Relaxed crystal structures

PdS (P42/m), relaxed in PBE:
{"group": "P4_2/m", "cell": {"a": 6.511, "c": 6.669}, "sites": [["Pd", "2c", 0, 0.5, 0], ["Pd", "2e", 0, 0, 0.25], ["Pd", "4j", 0.4693, 0.2573, 0], ["S", "8k", 0.1933, 0.3075, 0.2277]]}

TiPd (Pm-3m), relaxed in PBE:
{"group": "Pm-3m", "cell": {"a": 3.176}, "sites": [["Ti", "1a", 0, 0, 0], ["Pd", "1b", 0.5, 0.5, 0.5]]}

TaPd3 (I4/mmm), relaxed in PBE:
{"group": "I4/mmm", "cell": {"a": 3.926, "c": 8.066}, "sites": [["Ta", "2a", 0, 0, 0], ["Pd", "2b", 0, 0, 0.5], ["Pd", "4d", 0, 0.5, 0.25]]}

Ti2OsPd (Fm-3m), relaxed in PBE:
{"group": "Fm-3m", "cell": {"a": 6.261}, "sites": [["Os", "4a", 0, 0, 0], ["Pd", "4b", 0.5, 0.5, 0.5], ["Ti", "8c", 0.25, 0.25, 0.25]]}

Ti2OsPd (P4/mmm), relaxed in PBE:
{"group": "P4/mmm", "cell": {"a": 3.074, "c": 6.529}, "sites": [["Os", "1a", 0, 0, 0], ["Pd", "1b", 0, 0, 0.5], ["Ti", "2h", 0.5, 0.5, 0.2358]]}

Ti2RePd (Fm-3m), relaxed in PBE:
{"group": "Fm-3m", "cell": {"a": 6.271}, "sites": [["Re", "4a", 0, 0, 0], ["Pd", "4b", 0.5, 0.5, 0.5], ["Ti", "8c", 0.25, 0.25, 0.25]]}

Ta2RePd (P4/mmm), relaxed in PBE:
{"group": "P4/mmm", "cell": {"a": 3.243, "c": 6.334}, "sites": [["Re", "1a", 0, 0, 0], ["Pd", "1b", 0, 0, 0.5], ["Ta", "2h", 0.5, 0.5, 0.2402]]}

Ti3TaRe2Pd2 (P4/nmm), relaxed in PBE:
{"group": "P4/nmm", "origin": 2, "cell": {"a": 6.351, "c": 6.287}, "sites": [["Re", "4d", 0, 0, 0], ["Pd", "4e", 0, 0, 0.5], ["Ta", "2c", 0.25, 0.25, 0.2377], ["Ti", "2c", 0.25, 0.25, 0.7632], ["Ti", "4f", 0.75, 0.25, 0.2371]]}

Ti2RePd (P4/mmm), relaxed in PBE:
{"group": "P4/mmm", "cell": {"a": 3.157, "c": 6.229}, "sites": [["Re", "1a", 0, 0, 0], ["Pd", "1b", 0, 0, 0.5], ["Ti", "2h", 0.5, 0.5, 0.2372]]}

Ti4ReOsPd2 (P4/mmm), relaxed in PBE:
{"group": "P4/mmm", "cell": {"a": 6.252, "c": 6.316}, "sites": [["Re", "1a", 0, 0, 0], ["Re", "1b", 0, 0, 0.5], ["Os", "2f", 0, 0.5, 0], ["Pd", "1c", 0.5, 0.5, 0], ["Pd", "1d", 0.5, 0.5, 0.5], ["Pd", "2e", 0, 0.5, 0.5], ["Ti", "8r", 0.244, 0.244, 0.2439]]}

Ti2OsPd (Pm-3m), relaxed in PBE:
{"group": "Pm-3m", "cell": {"a": 6.262}, "sites": [["Os", "1a", 0, 0, 0], ["Os", "3d", 0.5, 0, 0], ["Pd", "1b", 0.5, 0.5, 0.5], ["Pd", "3c", 0, 0.5, 0.5], ["Ti", "8g", 0.2449, 0.2449, 0.2449]]}

Ti4WOsPd2 (P4/mmm), relaxed in PBE:
{"group": "P4/mmm", "cell": {"a": 6.278, "c": 6.348}, "sites": [["W", "1a", 0, 0, 0], ["W", "1b", 0, 0, 0.5], ["Os", "2f", 0, 0.5, 0], ["Pd", "1c", 0.5, 0.5, 0], ["Pd", "1d", 0.5, 0.5, 0.5], ["Pd", "2e", 0, 0.5, 0.5], ["Ti", "8r", 0.2445, 0.2445, 0.243]]}
